Relaxed surfaces of LaNiSb (P63/mmc)

Miller indices refer to the conventional cell with roughly a = 4.4 Å, c = 8.5 Å. A slab's termination, or an adsorbate's site, needn't be the most stable one. Unless it was free, the lattice is the bulk crystal's, which may come from another functional.

A (10-12) slab (6 La, 6 Ni and 6 Sb atoms), relaxed in RPBE:
18
Lattice="4.4631 0 0 0 11.5385 0 0 0 22.3355" pbc="T T F"
Sb 0 6.789 7.894
La 0 3.512 8.279
La 2.232 9.147 8.413
Sb 0 0.107 8.569
Ni 2.232 1.62 8.794
Ni 2.232 5.803 8.929
Ni 0 9.755 10.519
Sb 2.232 3.782 10.587
La 2.232 0.59 11.168
La 0 6.36 11.168
Sb 2.232 8.937 11.749
Ni 0 2.964 11.816
Ni 2.232 6.916 13.407
Ni 2.232 11.1 13.542
Sb 0 1.074 13.766
La 2.232 3.572 13.923
La 0 9.208 14.056
Sb 0 5.93 14.442

A (10-12) slab with O added as an adsorbate (12 La, 12 Ni, 1 O and 12 Sb atoms), relaxed in RPBE with the first 20 atoms held:
37
Lattice="8.9261 0 0 0 11.5385 0 0 0 22.3355" pbc="T T F"
Sb 0 6.789 6.644
Sb 4.463 6.789 6.644
La 0 3.512 7.029
La 4.463 3.512 7.029
La 2.232 9.147 7.163
La 6.695 9.147 7.163
Sb 0 0.107 7.319
Sb 4.463 0.107 7.319
Ni 2.232 1.62 7.544
Ni 6.695 1.62 7.544
Ni 2.232 5.803 7.679
Ni 6.695 5.803 7.679
Sb 2.232 3.782 9.337
Sb 6.695 3.782 9.337
Ni 0 9.755 9.269
Ni 4.463 9.755 9.269
La 2.232 0.59 9.918
La 6.695 0.59 9.918
La 0 6.36 9.918
La 4.463 6.36 9.918
Sb 2.231 8.789 10.312
Ni 4.472 3.081 10.497
Ni 8.917 3.081 10.497
Sb 6.695 8.985 10.604
Ni 2.232 6.902 12.133
Ni 6.695 6.92 12.16
Ni 6.695 11.255 12.275
Sb 4.53 1.301 12.464
Sb 8.86 1.3 12.464
La 2.232 3.659 12.673
La 6.695 3.741 12.691
Ni 2.232 0.343 12.858
La 0.297 9.45 12.89
La 4.166 9.45 12.89
Sb 0.006 6.089 13.206
Sb 4.458 6.088 13.206
O 2.232 10.1 13.725

A (10-12) slab (12 La, 12 Ni and 12 Sb atoms), relaxed in RPBE with the first 20 atoms held:
36
Lattice="8.9261 0 0 0 11.5385 0 0 0 22.3355" pbc="T T F"
Sb 0 6.789 6.644
Sb 4.463 6.789 6.644
La 0 3.512 7.029
La 4.463 3.512 7.029
La 2.232 9.147 7.163
La 6.695 9.147 7.163
Sb 0 0.107 7.319
Sb 4.463 0.107 7.319
Ni 2.232 1.62 7.544
Ni 6.695 1.62 7.544
Ni 2.232 5.803 7.679
Ni 6.695 5.803 7.679
Sb 2.232 3.782 9.337
Sb 6.695 3.782 9.337
Ni 0 9.755 9.269
Ni 4.463 9.755 9.269
La 2.232 0.59 9.918
La 6.695 0.59 9.918
La 0 6.36 9.918
La 4.463 6.36 9.918
Sb 2.231 8.822 10.31
Ni -0.001 3.046 10.542
Ni 4.464 3.046 10.542
Sb 6.695 8.962 10.511
Ni 2.232 7.034 12.19
Ni 6.695 6.98 12.162
Ni 6.695 11.178 12.293
Sb 4.548 1.252 12.54
Sb 8.841 1.251 12.54
Ni 2.232 0.214 12.622
La 2.232 3.713 12.688
La 6.695 3.781 12.688
La 0.14 9.398 12.681
La 4.323 9.398 12.681
Sb 0.011 6.106 13.221
Sb 4.452 6.106 13.221
